Relaxed structures from a DFT study of the intrinsic stacking fault on (111) in a random zinc-blende GaAs0.5Sb0.5 alloy

They can include metastable forms and reference structures, such as a clean host or a free molecule. Learned potentials proposed many of the starting structures, and made any amorphous part.

The alloy (36 As, 72 Ga and 36 Sb atoms), relaxed in r2SCAN:
144
Lattice="12.5159 -7.2261 0 0 14.4521 0 0 -2.4087 20.4703" pbc="T T T"
Ga 4.067 -2.288 0.319
Ga 10.414 1.027 0.281
Ga 2.229 1.294 0.345
Ga 0.168 4.848 0.327
Ga 1.992 8.484 0.313
Ga 10.493 -6.011 0.423
Ga 6.237 1.181 0.446
Ga 8.307 -2.274 0.536
Ga 4.184 4.729 0.535
Ga 8.203 4.729 0.486
Ga 6.224 8.45 0.55
Ga 0.106 11.988 0.498
Sb 4.19 -2.349 2.947
Sb 10.37 1.186 2.907
Sb 2.104 8.41 2.933
Sb 10.41 -6.045 3.013
As 8.277 -2.376 3.01
Sb 2.151 1.229 2.996
As 6.234 1.231 2.953
Sb 0.029 4.815 2.968
As 4.244 4.811 3.045
As 8.258 4.807 2.957
As 12.501 4.808 2.982
As 6.283 8.38 3.005
Ga 8.212 2.46 3.703
Ga 10.364 5.878 3.728
Ga 4.291 9.602 3.704
Ga 8.236 -4.764 3.77
Ga 10.33 -1.272 3.828
Ga 12.502 2.475 3.78
Ga 1.991 -1.249 3.887
Ga 6.328 -1.087 3.869
Ga 4.292 2.472 3.907
Ga 2.2 5.949 3.923
Ga 6.28 6.014 3.864
Ga 0.014 2.402 3.957
As 2.106 -1.116 6.346
Sb 8.244 2.397 6.341
Sb 4.178 9.635 6.304
Sb 8.326 -4.811 6.41
As 6.224 -1.141 6.359
As 0.085 2.427 6.42
As 4.186 2.433 6.398
As 2.157 5.931 6.406
As 6.222 5.964 6.381
Sb 10.408 6.048 6.363
Sb 0.034 9.637 6.395
Sb 10.439 -1.268 6.45
Ga 4.174 0.047 7.119
Ga 4.192 7.127 7.149
Ga 6.22 -3.466 7.2
Ga 0.099 0.084 7.162
Ga 2.135 3.569 7.222
Ga 10.386 3.597 7.23
Ga 2.122 11.017 7.167
Ga 10.553 -3.74 7.329
Ga 8.237 -0.052 7.3
Ga 6.151 3.648 7.308
Ga 0.15 7.14 7.258
Ga 8.186 7.169 7.328
As 2.094 3.601 9.72
As 0.003 7.12 9.729
Sb 12.498 -7.133 9.794
Sb 6.282 -3.593 9.823
As 10.469 -3.629 9.794
Sb 4.195 0.045 9.79
As 8.348 -0.004 9.76
As 6.244 3.608 9.806
Sb 10.349 3.585 9.819
Sb 4.194 7.149 9.77
As 8.293 7.224 9.838
Sb 2.121 10.84 9.782
Ga 8.464 -2.348 10.528
Ga 10.446 1.043 10.501
Ga 0.046 4.757 10.514
Ga 4.144 4.666 10.583
Ga 12.504 4.838 10.619
Ga 1.988 8.33 10.574
Ga 10.298 -5.968 10.674
Ga 6.375 1.251 10.657
Ga 2.104 1.351 10.736
Ga 8.207 4.883 10.684
Ga 6.314 8.383 10.758
Ga 4.192 -2.379 10.861
Sb 10.376 1.191 13.145
As 10.368 -6.046 13.178
Sb 8.291 -2.427 13.161
As 2.131 1.225 13.24
As 6.234 1.199 13.165
Sb 0.031 4.732 13.169
Sb 4.207 4.767 13.223
As 8.289 4.877 13.173
Sb 2.136 8.47 13.212
Sb 0.029 12.127 13.229
As 4.197 -2.349 13.344
As 6.282 8.437 13.272
Ga 10.324 3.708 13.935
Ga 10.385 -3.726 14.011
Ga 0.001 0.176 13.977
Ga 6.374 3.525 13.98
Ga 6.175 -3.657 14.122
Ga 4.189 0.044 14.105
Ga 8.201 0.029 14.057
Ga 0.004 7.207 14.083
Ga 4.282 7.25 14.133
Ga 8.328 7.23 14.057
Ga 2.123 3.497 14.194
Ga 2.188 10.932 14.173
As 6.183 -3.654 16.634
Sb 10.394 -3.65 16.641
As 4.17 0.002 16.649
Sb 0.057 0.056 16.625
Sb 6.234 3.593 16.61
Sb 10.431 3.657 16.565
As 8.278 7.243 16.557
As 4.185 7.274 16.632
Sb 8.235 -0.047 16.699
As 2.129 3.601 16.679
Sb 0.065 7.21 16.699
As 2.214 10.848 16.657
Ga 10.3 -6.12 17.447
Ga 4.107 4.911 17.388
Ga 6.246 8.42 17.387
Ga 0.162 11.987 17.382
Ga 4.201 -2.371 17.481
Ga 10.396 1.208 17.5
Ga 2.227 1.276 17.549
Ga 0.091 4.71 17.546
Ga 8.315 4.945 17.454
Ga 2.207 8.518 17.521
Ga 8.19 -2.532 17.568
Ga 6.118 1.165 17.645
As 4.209 -2.347 19.976
As 2.194 1.227 20.036
As 0.023 4.782 19.998
Sb 4.144 4.786 20.027
As 2.099 8.456 20.017
Sb 6.235 8.479 20.032
Sb 0.109 12.028 20.007
Sb 10.427 -5.952 20.055
As 8.269 -2.414 20.056
As 6.18 1.134 20.134
Sb 10.421 1.161 20.106
Sb 8.325 4.811 20.071

The alloy (36 As, 72 Ga and 36 Sb atoms), relaxed in r2SCAN:
144
Lattice="12.5159 -7.2261 0 0 14.4521 0 2.086 1.2043 20.471" pbc="T T T"
Ga 4.063 -2.292 0.332
Ga 10.42 1.035 0.266
Ga 0.171 4.854 0.314
Ga 1.993 8.491 0.319
Ga 6.228 1.183 0.443
Ga 2.227 1.304 0.353
Ga 10.491 8.437 0.418
Ga 8.301 -2.279 0.521
Ga 4.185 4.727 0.531
Ga 8.209 4.719 0.487
Ga 0.102 11.972 0.517
Ga 6.226 8.452 0.552
As 6.227 1.227 2.949
Sb 10.371 1.186 2.893
Sb 2.103 8.41 2.94
As 8.273 -2.384 2.999
Sb 12.542 -2.413 2.958
Sb 2.149 1.23 3.003
As 4.242 4.806 3.042
As 8.259 4.796 2.956
As 12.499 4.798 2.997
As 6.281 8.376 3.007
Sb 10.41 8.402 3.01
Sb 4.19 12.095 2.956
Ga 8.211 2.45 3.695
Ga 10.361 5.874 3.728
Ga 4.292 9.598 3.717
Ga 10.325 -1.272 3.814
Ga 12.499 2.467 3.79
Ga 8.237 9.682 3.767
Ga 6.33 -1.089 3.865
Ga 4.29 2.472 3.911
Ga 2.197 5.946 3.919
Ga 6.282 6.009 3.86
Ga 1.993 13.202 3.893
Ga 12.527 -4.821 3.958
Sb 8.247 2.39 6.332
Sb 4.186 9.642 6.317
As 12.602 -4.79 6.422
Sb 10.436 -1.259 6.44
As 6.232 -1.137 6.356
As 4.186 2.44 6.399
Sb 12.552 2.412 6.401
As 2.156 5.935 6.403
As 6.228 5.964 6.378
Sb 10.409 6.051 6.361
Sb 8.33 9.636 6.406
As 2.116 13.344 6.354
Ga 4.191 0.057 7.122
Ga 4.194 7.125 7.139
Ga 2.136 3.578 7.234
Ga 10.383 3.596 7.22
Ga 12.616 7.314 7.153
Ga 2.122 11.02 7.173
Ga 6.238 10.992 7.202
Ga 10.548 -3.73 7.32
Ga 8.237 -0.051 7.314
Ga 12.662 -0.085 7.258
Ga 6.158 3.643 7.298
Ga 8.189 7.165 7.338
As 12.507 -0.11 9.729
As 2.097 3.607 9.736
As 10.458 -3.618 9.784
As 8.342 -0.005 9.783
Sb 4.223 0.058 9.794
As 6.255 3.594 9.796
Sb 10.335 3.576 9.807
Sb 4.194 7.141 9.755
Sb 12.489 7.318 9.78
Sb 2.109 10.834 9.786
Sb 6.303 10.863 9.824
As 8.294 7.215 9.851
Ga 12.544 -2.47 10.517
Ga 10.437 1.045 10.512
Ga 8.472 -2.338 10.578
Ga 4.176 4.661 10.576
Ga 12.477 4.834 10.602
Ga 1.987 8.312 10.562
Ga 2.107 1.336 10.709
Ga 6.394 1.266 10.72
Ga 8.199 4.862 10.695
Ga 6.304 8.385 10.743
Ga 10.298 8.504 10.661
Ga 4.199 12.075 10.818
Sb 12.519 -2.481 13.169
Sb 8.303 -2.41 13.229
As 2.141 1.203 13.199
Sb 10.362 1.204 13.161
Sb 4.249 4.77 13.215
As 8.272 4.849 13.192
Sb 12.498 4.895 13.207
As 6.277 8.437 13.248
As 10.37 8.431 13.159
Sb 2.143 8.453 13.196
As 6.271 1.236 13.259
As 4.204 12.108 13.286
Ga 12.509 7.4 13.924
Ga 10.299 3.703 14.007
Ga 8.335 7.215 13.964
Ga 2.176 10.946 14.039
Ga 10.389 -3.733 14.103
Ga 4.215 0.033 14.075
Ga 12.506 0.004 14.076
Ga 2.137 3.502 14.057
Ga 4.292 7.241 14.136
Ga 6.158 10.794 14.103
Ga 8.233 0.042 14.183
Ga 6.37 3.564 14.16
As 10.352 -3.617 16.585
As 4.292 0.005 16.601
As 4.233 7.231 16.642
Sb 8.298 7.218 16.604
Sb 12.536 7.31 16.56
As 6.228 10.875 16.613
As 8.259 -0.025 16.672
Sb 12.478 -0.029 16.688
Sb 2.149 3.614 16.679
As 6.277 3.586 16.677
Sb 10.324 3.569 16.664
Sb 2.161 10.841 16.666
Ga 12.386 -2.521 17.442
Ga 8.304 -2.429 17.362
Ga 2.269 1.115 17.438
Ga 6.184 8.53 17.413
Ga 6.266 1.227 17.5
Ga 12.485 4.838 17.456
Ga 4.324 4.892 17.516
Ga 2.195 8.339 17.529
Ga 10.393 8.544 17.465
Ga 4.282 12.143 17.521
Ga 10.269 1.099 17.588
Ga 8.216 4.778 17.638
Sb 8.308 -2.363 20.017
Sb 2.204 1.171 20.046
As 6.281 1.258 19.99
As 4.283 4.847 20.016
As 2.12 8.405 19.985
Sb 6.228 8.402 20.043
As 4.183 12.075 20.019
Sb 12.516 -2.339 20.051
As 10.353 1.207 20.067
As 8.271 4.75 20.129
Sb 12.51 4.779 20.074
Sb 10.409 8.412 20.079

The alloy (36 As, 72 Ga and 36 Sb atoms), relaxed in r2SCAN:
144
Lattice="12.5159 -7.2261 0 0 14.4521 0 -2.086 1.2043 20.4708" pbc="T T T"
Ga 4.057 -2.3 0.322
Ga 10.416 1.031 0.291
Ga 2.232 1.293 0.35
Ga 0.161 4.855 0.313
Ga 1.988 8.493 0.303
Ga 10.49 -6.001 0.418
Ga 6.231 1.185 0.447
Ga 8.309 -2.279 0.54
Ga 4.192 4.723 0.519
Ga 8.204 4.727 0.489
Ga 6.232 8.454 0.544
Ga 0.108 11.976 0.522
Sb 4.192 -2.359 2.949
Sb 10.374 1.181 2.914
Sb 2.105 8.409 2.926
As 8.279 -2.383 3.014
Sb 2.155 1.225 3
As 6.233 1.233 2.953
Sb 0.026 4.813 2.956
As 4.25 4.804 3.034
As 8.26 4.803 2.96
As 6.288 8.379 3.003
Sb 10.409 8.406 3.009
As -0.009 12.024 2.998
Ga 8.215 2.457 3.702
Ga 10.367 5.876 3.725
Ga 4.291 9.595 3.708
Ga 10.329 -1.277 3.83
Ga -0.011 9.693 3.791
Ga 8.239 9.684 3.779
Ga 6.328 -1.085 3.865
Ga 0.013 2.402 3.947
Ga 4.292 2.472 3.91
Ga 2.201 5.944 3.907
Ga 6.281 6.015 3.863
Ga 1.997 13.199 3.893
As 2.11 -1.113 6.35
Sb 8.247 2.399 6.339
Sb 4.175 9.639 6.308
Sb 8.326 -4.807 6.419
As 6.223 -1.126 6.359
As 0.08 2.43 6.411
As 4.181 2.44 6.399
As 2.152 5.929 6.393
As 6.219 5.973 6.382
Sb 10.411 6.05 6.359
Sb 0.033 9.637 6.401
Sb 10.435 -1.266 6.453
Ga 4.172 0.056 7.129
Ga 6.219 -3.451 7.19
Ga 0.102 0.086 7.152
Ga 2.125 3.569 7.219
Ga 10.388 3.599 7.232
Ga 4.18 7.128 7.151
Ga 2.119 11.018 7.176
Ga 10.556 -3.735 7.338
Ga 8.24 -0.045 7.312
Ga 6.153 3.652 7.293
Ga 0.15 7.138 7.251
Ga 8.193 7.167 7.329
As 2.081 3.593 9.72
As 0 7.119 9.722
Sb 6.283 -3.576 9.807
As 10.481 -3.623 9.805
As 8.354 0 9.778
Sb -0.009 0.093 9.783
Sb 4.189 0.052 9.804
As 6.25 3.601 9.784
Sb 10.354 3.58 9.823
Sb 4.174 7.144 9.77
As 8.313 7.216 9.835
Sb 2.108 10.838 9.792
Ga 8.471 -2.349 10.536
Ga 10.46 1.043 10.518
Ga 4.146 4.643 10.547
Ga 0.054 4.774 10.536
Ga 1.964 8.331 10.594
Ga -0.022 12.077 10.63
Ga 6.374 1.257 10.663
Ga 8.206 4.865 10.68
Ga 6.318 8.388 10.688
Ga 10.327 8.488 10.675
Ga 2.091 1.35 10.765
Ga 4.182 -2.38 10.854
Sb 8.305 -2.428 13.169
As 6.229 1.215 13.172
Sb 10.41 1.19 13.171
Sb 4.202 4.732 13.175
Sb 0.04 4.757 13.203
As 8.286 4.851 13.171
As 6.296 8.44 13.175
As 10.412 8.403 13.18
Sb 2.106 8.461 13.238
Sb 0.006 12.136 13.243
As 4.175 -2.354 13.334
As 2.115 1.23 13.284
Ga 8.34 7.231 13.938
Ga 10.409 -3.732 14.02
Ga 8.21 0.049 14.023
Ga 6.354 3.539 14.022
Ga 10.322 3.7 13.981
Ga 4.309 7.223 13.968
Ga 4.184 0.042 14.095
Ga 0.015 0.151 14.095
Ga 6.164 10.781 14.057
Ga 2.129 3.515 14.223
Ga -0.003 7.202 14.228
Ga 2.151 10.94 14.175
As 0.112 0.036 16.609
As 4.116 -0.01 16.622
Sb 8.284 -0.016 16.649
Sb 10.474 3.614 16.625
Sb 4.14 7.222 16.6
Sb 8.366 7.264 16.571
As 6.171 10.842 16.554
Sb 10.484 -3.616 16.652
Sb 6.201 3.546 16.677
As 2.085 3.587 16.716
As 0.033 7.226 16.704
As 2.088 10.904 16.659
Ga 10.598 -6.106 17.442
Ga 8.208 -2.51 17.405
Ga 4.161 -2.398 17.379
Ga 2.018 8.533 17.404
Ga 6.231 8.548 17.45
Ga 10.505 1.125 17.531
Ga 2.109 1.223 17.496
Ga 8.325 4.822 17.518
Ga 0.128 4.882 17.548
Ga 0.093 12.153 17.483
Ga 6.103 1.091 17.612
Ga 4.064 4.771 17.606
Sb 4.148 -2.351 20.028
Sb 8.338 -2.333 20.025
Sb -1.977 1.175 20.049
As 10.449 1.183 19.986
As 2.12 1.25 19.987
As 0.102 4.841 20.034
Sb 2.059 8.403 20.037
As -0.001 12.075 19.993
As 6.181 1.203 20.085
As 4.108 4.745 20.109
Sb 8.339 4.776 20.119
Sb 6.245 8.419 20.068

The alloy (36 As, 72 Ga and 36 Sb atoms), relaxed in r2SCAN:
144
Lattice="12.5159 -7.2261 0 0 14.4521 0 2.086 1.2043 20.4744" pbc="T T T"
Ga 10.453 1.058 0.285
Ga 1.99 8.481 0.317
Ga 4.022 12.139 0.336
Ga 10.478 -6.002 0.388
Ga 6.224 1.175 0.45
Ga 2.204 1.279 0.382
Ga 0.192 4.865 0.357
Ga 8.306 -2.277 0.493
Ga 4.176 4.712 0.491
Ga 8.225 4.733 0.499
Ga 0.093 11.979 0.518
Ga 6.218 8.452 0.592
Sb 10.387 1.201 2.91
Sb 2.108 8.404 2.938
As 8.279 -2.381 2.981
Sb 12.554 -2.4 2.989
Sb 2.14 1.22 3.024
As 6.228 1.228 2.953
As 4.239 4.799 3.019
As 8.271 4.801 2.965
As 12.504 4.807 2.995
As 6.283 8.378 3.037
Sb 10.404 8.411 2.986
Sb 4.175 12.087 2.962
Ga 8.214 2.452 3.7
Ga 10.369 5.887 3.725
Ga 4.285 9.594 3.731
Ga 10.323 -1.265 3.817
Ga 12.515 2.478 3.796
Ga 8.243 9.692 3.771
Ga 6.327 -1.095 3.852
Ga 4.287 2.471 3.906
Ga 2.213 5.947 3.934
Ga 6.277 6.001 3.856
Ga 1.988 13.196 3.914
Ga 12.516 -4.822 3.958
As 6.227 -1.141 6.346
Sb 8.243 2.394 6.339
Sb 4.175 9.634 6.33
As 12.59 -4.797 6.424
Sb 10.431 -1.26 6.447
As 4.18 2.433 6.396
Sb 12.556 2.417 6.404
As 2.162 5.929 6.414
As 6.218 5.957 6.376
Sb 10.41 6.058 6.356
Sb 8.33 9.646 6.409
As 2.104 13.332 6.371
Ga 4.182 0.047 7.114
Ga 12.667 -0.082 7.246
Ga 2.128 3.565 7.229
Ga 10.386 3.605 7.214
Ga 4.196 7.122 7.162
Ga 12.612 7.313 7.171
Ga 2.122 11.014 7.205
Ga 6.228 10.992 7.197
Ga 10.55 -3.729 7.341
Ga 8.231 -0.05 7.313
Ga 6.148 3.641 7.305
Ga 8.183 7.168 7.314
As 12.523 -0.095 9.715
As 2.087 3.585 9.729
As 10.472 -3.617 9.809
Sb 4.21 0.04 9.784
As 8.344 0.006 9.782
As 6.241 3.596 9.803
Sb 10.349 3.597 9.802
Sb 4.204 7.14 9.782
As 8.296 7.221 9.822
Sb 12.491 7.317 9.802
Sb 2.118 10.831 9.822
Sb 6.302 10.869 9.818
Ga 12.567 -2.445 10.512
Ga 10.454 1.064 10.48
Ga 8.474 -2.333 10.557
Ga 4.142 4.647 10.573
Ga 12.491 4.84 10.632
Ga 1.995 8.307 10.592
Ga 2.11 1.317 10.731
Ga 6.366 1.255 10.694
Ga 8.2 4.877 10.656
Ga 6.328 8.393 10.734
Ga 10.29 8.491 10.664
Ga 4.21 12.071 10.844
Sb 12.551 -2.461 13.149
Sb 10.371 1.217 13.106
As 8.277 4.852 13.125
As 10.362 8.405 13.149
Sb 8.301 -2.418 13.184
As 2.131 1.187 13.218
As 6.219 1.216 13.208
Sb 4.203 4.755 13.197
Sb 12.51 4.889 13.231
Sb 2.138 8.434 13.224
As 6.299 8.443 13.224
As 4.213 12.093 13.305
Ga 12.498 -4.981 13.932
Ga 10.273 6.064 13.942
Ga 10.426 -1.208 14.044
Ga 8.21 2.496 13.969
Ga 6.332 6.077 13.974
Ga 6.195 -1.115 14.116
Ga 4.175 2.309 14.124
Ga 12.491 2.417 14.065
Ga 8.349 9.551 14.055
Ga 4.3 9.714 14.107
Ga 2.188 13.301 14.076
Ga 2.129 5.989 14.198
As 8.278 9.674 16.546
Sb 12.535 -4.845 16.568
As 6.185 -1.202 16.636
Sb 10.422 -1.207 16.648
As 4.171 2.35 16.631
Sb 8.283 2.415 16.638
Sb 6.239 6.043 16.617
Sb 10.384 6.062 16.596
As 4.215 9.685 16.622
As 2.19 13.25 16.568
Sb 12.574 2.404 16.689
As 2.172 6.006 16.676
Ga 8.218 -2.451 17.389
Ga 12.639 -2.355 17.428
Ga 2.185 1.11 17.39
Ga 12.649 4.948 17.408
Ga 6.262 8.55 17.404
Ga 10.282 8.545 17.442
Ga 6.155 1.14 17.522
Ga 4.133 4.718 17.504
Ga 2.253 8.373 17.48
Ga 4.162 12.044 17.467
Ga 10.404 1.218 17.634
Ga 8.317 4.826 17.673
Sb 8.279 -2.371 20.046
Sb 2.183 1.174 20.022
As 6.258 1.239 20.018
As 4.248 4.801 20.021
As 2.132 8.4 19.968
Sb 6.241 8.406 20.045
As 4.14 12.049 19.995
Sb 12.561 -2.309 20.053
As 10.381 1.235 20.11
Sb 12.524 4.798 20.051
Sb 10.379 8.423 20.072
As 8.298 4.748 20.158

The alloy (36 As, 72 Ga and 36 Sb atoms), relaxed in r2SCAN:
144
Lattice="12.5159 -7.2261 0 0 14.4521 0 -2.086 1.2043 20.4727" pbc="T T T"
Ga 10.4 1.035 0.328
Ga 0.155 4.861 0.324
Ga 2.007 8.487 0.292
Ga 10.455 -5.976 0.436
Ga 4.062 -2.303 0.35
Ga 6.244 1.174 0.446
Ga 2.217 1.287 0.352
Ga 8.301 -2.275 0.519
Ga 4.214 4.704 0.526
Ga 8.203 4.726 0.475
Ga 0.088 12.003 0.504
Ga 6.246 8.448 0.568
Sb 10.363 1.19 2.941
As 8.257 4.804 2.95
Sb 2.12 8.402 2.92
Sb 4.192 -2.364 2.972
As 8.278 -2.376 3
Sb 2.145 1.217 3.004
As 6.238 1.231 2.952
Sb 0.022 4.816 2.967
As 4.256 4.795 3.037
As 6.293 8.378 3.021
Sb 10.392 8.421 3.022
As -0.016 12.039 2.984
Ga 8.206 2.465 3.718
Ga 10.361 5.883 3.718
Ga 4.297 9.59 3.725
Ga 8.231 -4.753 3.791
Ga 10.324 -1.275 3.838
Ga -0.001 9.701 3.77
Ga 6.334 -1.086 3.867
Ga 4.291 2.463 3.905
Ga 2.208 5.939 3.91
Ga 6.285 6.009 3.866
Ga 1.991 13.195 3.903
Ga 0.009 2.402 3.954
Sb 4.188 9.63 6.325
Sb 8.327 -4.804 6.426
As 2.108 -1.123 6.362
As 6.232 -1.136 6.358
As 0.082 2.428 6.418
As 4.185 2.431 6.395
Sb 8.246 2.399 6.353
As 2.163 5.925 6.397
As 6.225 5.961 6.383
Sb 10.412 6.052 6.352
Sb 0.044 9.641 6.385
Sb 10.435 -1.265 6.461
Ga 4.179 0.047 7.114
Ga 6.226 -3.454 7.213
Ga 0.099 0.085 7.162
Ga 2.132 3.563 7.223
Ga 10.394 3.601 7.222
Ga 0.156 7.143 7.238
Ga 4.193 7.118 7.159
Ga 2.128 11.007 7.188
Ga 10.555 -3.735 7.34
Ga 8.235 -0.046 7.324
Ga 6.148 3.644 7.309
Ga 8.192 7.167 7.321
As 2.081 3.581 9.724
As 0.002 7.128 9.708
Sb 6.291 -3.575 9.833
As 10.468 -3.619 9.805
Sb 4.198 0.042 9.781
As 8.339 0.008 9.792
Sb -0.029 0.093 9.796
As 6.235 3.602 9.805
Sb 10.347 3.593 9.812
Sb 4.196 7.136 9.78
As 8.302 7.219 9.826
Sb 2.117 10.821 9.806
Ga 10.455 1.058 10.493
Ga 0.047 4.778 10.501
Ga 8.475 -2.334 10.561
Ga 4.132 4.643 10.573
Ga 1.987 8.3 10.591
Ga -0.016 12.066 10.613
Ga 2.103 1.315 10.736
Ga 6.353 1.261 10.685
Ga 8.197 4.877 10.67
Ga 6.33 8.391 10.717
Ga 10.293 8.496 10.675
Ga 4.188 -2.374 10.849
Sb 10.381 1.207 13.123
Sb 0.037 4.757 13.138
As 8.275 4.852 13.141
Sb 8.319 -2.417 13.19
As 2.128 1.186 13.233
As 6.202 1.224 13.192
Sb 4.193 4.743 13.198
Sb 2.129 8.423 13.222
As 6.308 8.441 13.2
As 10.373 8.416 13.162
Sb 0.011 12.123 13.208
As 4.193 -2.347 13.31
Ga 10.296 6.066 13.916
Ga -0.002 2.256 13.963
Ga 8.202 2.477 13.957
Ga 6.31 6.081 13.964
Ga 4.307 9.708 14.05
Ga 10.451 -1.222 14.072
Ga 2.169 -1.135 14.129
Ga 6.199 -1.107 14.072
Ga 8.348 9.55 14.063
Ga -0.02 9.666 14.061
Ga 4.162 2.303 14.152
Ga 2.117 5.972 14.201
As 4.221 9.679 16.541
As 8.272 -4.777 16.559
As 2.164 -1.181 16.643
As 6.184 -1.19 16.574
Sb 0.041 2.401 16.61
Sb 8.264 2.386 16.615
Sb 6.186 6.051 16.602
Sb 10.425 6.072 16.558
Sb 10.454 -1.235 16.683
As 4.152 2.342 16.675
As 2.157 5.987 16.682
Sb 0.081 9.647 16.683
Ga 10.298 -5.908 17.418
Ga 8.196 -2.426 17.36
Ga 2.286 8.363 17.399
Ga 6.235 8.558 17.397
Ga 4.182 12.025 17.361
Ga 2.177 1.134 17.528
Ga 6.13 1.114 17.543
Ga 8.32 4.848 17.499
Ga 0.114 12.16 17.527
Ga 10.426 1.222 17.573
Ga 4.099 4.704 17.55
Ga 0.15 4.867 17.576
Sb 4.139 -2.368 20.027
Sb 8.333 -2.317 20.006
Sb -2.027 1.22 20.037
As 2.124 1.243 20.02
As 10.43 1.201 20.031
Sb 2.102 8.378 20.042
Sb 6.238 8.419 20.041
As -0.004 12.086 20.031
As 6.192 1.204 20.052
As 4.12 4.722 20.084
As 0.107 4.839 20.066
Sb 8.336 4.768 20.113

The alloy (36 As, 72 Ga and 36 Sb atoms), relaxed in r2SCAN:
144
Lattice="12.5159 -7.2261 0 0 14.4521 0 0 -2.4087 20.4717" pbc="T T T"
Ga 4.052 -2.295 0.342
Ga 10.413 1.031 0.291
Ga 0.179 4.863 0.332
Ga 2.005 8.468 0.335
Ga 10.483 -5.979 0.404
Ga 6.23 1.174 0.431
Ga 2.227 1.287 0.377
Ga 8.3 -2.249 0.547
Ga 4.191 4.692 0.529
Ga 8.197 4.707 0.511
Ga 6.224 8.442 0.538
Ga 0.105 11.994 0.474
As 6.233 1.229 2.945
Sb 10.37 1.186 2.916
Sb 10.406 -6.034 2.998
Sb 4.183 -2.356 2.966
As 8.279 -2.368 3.017
Sb 2.151 1.219 3.021
Sb 0.035 4.819 2.973
As 4.249 4.79 3.041
As 8.257 4.791 2.973
As 12.505 4.811 2.965
Sb 2.116 8.399 2.95
As 6.281 8.376 3.001
Ga 8.209 2.449 3.717
Ga 10.367 5.883 3.71
Ga 4.296 9.598 3.723
Ga 8.233 -4.761 3.765
Ga 10.333 -1.269 3.837
Ga 12.509 2.479 3.77
Ga 1.986 -1.257 3.906
Ga 6.326 -1.083 3.867
Ga 4.295 2.463 3.916
Ga 2.211 5.937 3.931
Ga 6.279 6.008 3.863
Ga 0.01 2.405 3.957
Sb 10.41 6.056 6.346
Sb 4.185 9.637 6.324
Sb 8.327 -4.803 6.407
As 2.102 -1.118 6.364
As 6.227 -1.131 6.356
As 0.079 2.434 6.421
As 4.182 2.432 6.405
Sb 8.245 2.398 6.354
As 2.163 5.929 6.412
As 6.223 5.962 6.38
Sb 0.04 9.646 6.387
Sb 10.437 -1.257 6.46
Ga 4.175 0.045 7.118
Ga 6.229 -3.453 7.2
Ga 0.093 0.089 7.162
Ga 2.129 3.566 7.232
Ga 10.393 3.605 7.222
Ga 0.156 7.148 7.246
Ga 4.198 7.122 7.159
Ga 2.126 11.012 7.192
Ga 10.551 -3.73 7.337
Ga 8.234 -0.047 7.319
Ga 6.147 3.644 7.313
Ga 8.189 7.172 7.317
As 2.081 3.58 9.731
As 0.008 7.126 9.716
Sb 12.482 -7.136 9.792
Sb 6.297 -3.578 9.82
As 10.468 -3.62 9.805
Sb 4.198 0.031 9.784
As 8.342 0.002 9.784
As 6.235 3.594 9.811
Sb 10.354 3.587 9.812
Sb 4.209 7.129 9.778
As 8.299 7.222 9.825
Sb 2.123 10.824 9.812
Ga 10.454 1.051 10.494
Ga 0.045 4.777 10.513
Ga 8.473 -2.335 10.557
Ga 4.132 4.64 10.586
Ga 12.502 4.841 10.621
Ga 2.004 8.3 10.578
Ga 10.29 -5.955 10.674
Ga 6.356 1.246 10.681
Ga 2.1 1.311 10.726
Ga 8.202 4.875 10.655
Ga 6.328 8.399 10.725
Ga 4.204 -2.383 10.858
Sb 10.371 1.193 13.121
As 8.278 4.855 13.119
As 10.366 -6.028 13.162
Sb 8.305 -2.417 13.187
As 2.126 1.184 13.213
As 6.206 1.202 13.188
Sb 0.028 4.76 13.156
Sb 4.185 4.75 13.213
Sb 2.149 8.428 13.205
As 6.298 8.46 13.213
Sb 0.011 12.132 13.217
As 4.212 -2.354 13.327
Ga 8.191 2.483 13.933
Ga 6.321 6.094 13.934
Ga 10.286 6.076 13.918
Ga 0.001 2.247 13.961
Ga 12.505 2.425 14.007
Ga 8.343 -4.889 14.073
Ga 10.425 -1.237 14.09
Ga 2.195 -1.134 14.112
Ga 6.207 -1.118 14.128
Ga 4.168 2.286 14.12
Ga 4.294 9.714 14.115
Ga 2.103 5.997 14.213
As 8.264 -4.754 16.574
As 2.204 -1.169 16.617
As 4.164 2.314 16.63
Sb 0.042 2.382 16.608
Sb 8.243 2.387 16.584
Sb 6.209 6.068 16.558
Sb 10.412 6.086 16.56
Sb 0.084 9.638 16.617
As 4.202 9.687 16.633
As 6.202 -1.204 16.657
Sb 10.42 -1.236 16.703
As 2.142 6.013 16.694
Ga 10.278 -5.886 17.43
Ga 4.119 4.69 17.391
Ga 6.249 8.554 17.415
Ga 0.146 12.156 17.375
Ga 4.185 -2.404 17.468
Ga 8.202 -2.446 17.515
Ga 2.195 1.132 17.531
Ga 10.419 1.256 17.492
Ga 8.31 4.83 17.487
Ga 0.126 4.854 17.534
Ga 2.235 8.386 17.513
Ga 6.139 1.12 17.573
Sb 0.104 -2.393 20.009
As 4.192 -2.363 19.983
As 8.268 -2.399 20.035
As 2.185 1.203 20.037
Sb 4.147 4.741 20.039
As 0.031 4.805 20.004
As 2.101 8.427 20.023
Sb 6.229 -5.955 20.062
Sb 10.425 -5.897 20.054
As 6.193 1.118 20.098
Sb 10.416 1.164 20.109
Sb 8.328 4.78 20.102
